Relaxed structures: Fm-3m TiN(100) on C2/m Y2Si2O7(010)

7 cells of TiN(100) on 2 of Y2Si2O7(010), with [01-3] along [100]; the film is strained by +4.3% and −2.9% in the plane and +0.1% along its normal. The learned potential PET-MAD placed the film on the substrate, for up to three pairs of terminations. DFT then relaxed up to 6 Å on each side of the interface, with the rest of the substrate held and the rest of the film rigid, and the same atoms of each slab alone.

The strained slab of Fm-3m TiN(100) alone (42 N and 42 Ti atoms), relaxed in r2SCAN+rVV10:
84
Lattice="-1.3984 6.7325 0 -9.4354 0 0 0 0 24" pbc="T T F"
N -5.242 0.956 6.684
N -8.138 1.918 6.683
N -1.598 2.88 6.684
N -4.493 3.841 6.684
N -7.389 4.804 6.683
N -10.285 5.765 6.684
N -3.745 6.727 6.684
Ti -0.524 0.955 6.856
Ti -3.42 1.918 6.856
Ti -6.315 2.879 6.856
Ti -9.211 3.841 6.856
Ti -2.671 4.802 6.856
Ti -5.567 5.765 6.856
Ti -8.462 6.726 6.856
N -0.524 0.956 8.829
N -3.42 1.918 8.828
N -6.315 2.879 8.828
N -9.211 3.842 8.828
N -2.671 4.803 8.828
N -5.567 5.765 8.828
N -8.462 6.727 8.828
Ti -5.241 0.955 8.865
Ti -8.137 1.918 8.864
Ti -1.596 2.878 8.864
Ti -4.494 3.843 8.864
Ti -7.389 4.803 8.864
Ti -10.285 5.767 8.865
Ti -3.744 6.727 8.864
Ti -0.524 0.957 10.917
Ti -3.419 1.917 10.917
Ti -6.315 2.881 10.917
Ti -9.21 3.841 10.917
Ti -2.671 4.803 10.917
Ti -5.566 5.764 10.917
Ti -8.462 6.726 10.917
N -5.241 0.956 10.974
N -8.137 1.918 10.975
N -1.597 2.88 10.974
N -4.493 3.841 10.974
N -7.388 4.803 10.975
N -10.284 5.765 10.974
N -3.744 6.727 10.975
N -0.523 0.955 13.042
N -3.418 1.916 13.042
N -6.314 2.878 13.042
N -9.21 3.84 13.042
N -2.67 4.802 13.042
N -5.565 5.764 13.042
N -8.461 6.725 13.042
Ti -5.242 0.958 13.07
Ti -8.138 1.919 13.07
Ti -1.598 2.881 13.07
Ti -4.494 3.843 13.07
Ti -7.389 4.805 13.07
Ti -10.285 5.767 13.07
Ti -3.745 6.728 13.07
Ti -0.525 0.954 15.149
Ti -3.42 1.916 15.149
Ti -6.316 2.878 15.149
Ti -9.211 3.84 15.149
Ti -2.672 4.801 15.149
Ti -5.567 5.763 15.149
Ti -8.463 6.725 15.149
N -5.241 0.954 15.17
N -8.137 1.916 15.17
N -1.597 2.877 15.17
N -4.492 3.839 15.17
N -7.388 4.801 15.17
N -10.284 5.763 15.17
N -3.744 6.725 15.17
Ti -5.241 0.954 17.145
Ti -8.136 1.916 17.145
Ti -1.596 2.877 17.145
Ti -4.492 3.839 17.145
Ti -7.388 4.801 17.145
Ti -10.283 5.763 17.145
Ti -3.743 6.724 17.145
N -0.523 0.956 17.325
N -3.419 1.917 17.325
N -6.314 2.879 17.325
N -9.21 3.841 17.325
N -2.67 4.803 17.325
N -5.566 5.765 17.325
N -8.461 6.726 17.325
